Relaxed point defects in Te (P3121)

Each is one defect in a periodic cell, named by the atoms that it adds and removes. Nearby atoms may have rearranged, and its site needn't be the most stable one. Unless it was free, the lattice is the bulk crystal's, which may come from another functional.

One interstitial Cu atom (CuTe54, charge -1), loosely relaxed in r2SCAN+rVV10:
55
Lattice="-13.3977 0 0 -6.6988 -11.6027 0 -6.6988 3.8676 11.8973" pbc="T T T"
Te -9.558 -8.78 0.031
Te -16.289 -5.017 0.006
Te -7.312 -4.968 0.011
Te -11.759 -4.932 0.017
Cu -16.092 -9.909 0.585
Te -5.505 -3.855 1.992
Te -14.455 -3.829 1.985
Te -9.95 -3.793 1.981
Te -12.265 0.003 1.987
Te -3.284 0.023 1.986
Te -7.585 -7.709 2.059
Te -7.802 0.134 2.069
Te -16.397 -7.627 2.161
Te -11.928 -7.585 2.163
Te -18.416 -6.732 3.946
Te -16.226 -2.84 3.946
Te -11.738 -2.822 3.928
Te -9.414 -6.685 3.97
Te -13.843 -6.612 3.978
Te -7.266 -2.879 3.958
Te -14.012 1.008 3.954
Te -5.034 1.017 3.966
Te -9.585 1.071 4.034
Te -14.061 -8.789 5.948
Te -11.808 -4.979 5.891
Te -7.339 -5.024 5.896
Te -16.273 -4.94 5.928
Te -22.973 -8.841 5.965
Te -18.512 -8.799 5.977
Te -18.494 -1.104 5.968
Te -14.031 -1.069 5.968
Te -9.594 -1.08 5.984
Te -21.111 -7.71 7.913
Te -12.286 -7.726 7.946
Te -9.936 -3.869 7.924
Te -18.833 -3.806 7.939
Te -16.629 0.047 7.948
Te -7.758 0.049 7.941
Te -16.667 -7.699 7.978
Te -14.398 -3.856 7.972
Te -12.184 0.026 7.98
Te -23.014 -6.65 9.754
Te -20.644 -2.761 9.821
Te -14.143 -6.775 9.893
Te -18.499 -6.65 9.888
Te -11.711 -2.963 9.913
Te -16.161 -2.844 9.913
Te -18.48 1.018 9.875
Te -13.998 1.03 9.903
Te -9.605 0.978 9.893
Te -7.47 2.704 11.844
Te -16.38 2.904 11.818
Te -25.244 -5.129 11.869
Te -20.581 -4.755 11.872
Te -11.852 2.85 11.882
